Relaxed crystal structures

LiAlSi2O6 (C2/c), no spin, relaxed in r2SCAN:
{"group": "C2/c", "cell": {"a": 9.496, "b": 8.385, "c": 5.221, "beta": 110.43}, "sites": [["Li", "4e", 0, 0.2717, 0.25], ["Al", "4e", 0, 0.907, 0.25], ["Si", "8f", 0.2938, 0.0937, 0.2583], ["O", "8f", 0.1094, 0.0829, 0.1416], ["O", "8f", 0.3651, 0.2674, 0.2999], ["O", "8f", 0.3559, -0.0161, 1.0637]]}

BeSiO3 (Ama2), relaxed in r2SCAN:
{"group": "Ama2", "cell": {"a": 4.888, "b": 6.311, "c": 7.88}, "sites": [["Be", "4a", 0, 0, 0.386], ["Si", "4b", 0.25, 0.1335, 0.0672], ["O", "4a", 0, 0, -0.0075], ["O", "4b", 0.25, 0.1191, 0.2738], ["O", "4b", 0.25, 0.372, 0.9911]]}

BeSiO3 (Cc), no spin, relaxed in r2SCAN:
{"group": "Cc", "cell": {"a": 8.157, "b": 6.133, "c": 4.744, "beta": 94}, "sites": [["Be", "4a", 0.383, -0.005, 0.175], ["Si", "4a", 0.0725, 0.1344, 0.8776], ["O", "4a", 1.0101, 0.9325, 1.0607], ["O", "4a", 0.2727, 0.1237, 0.912], ["O", "4a", 0.9875, 0.367, 0.9376]]}
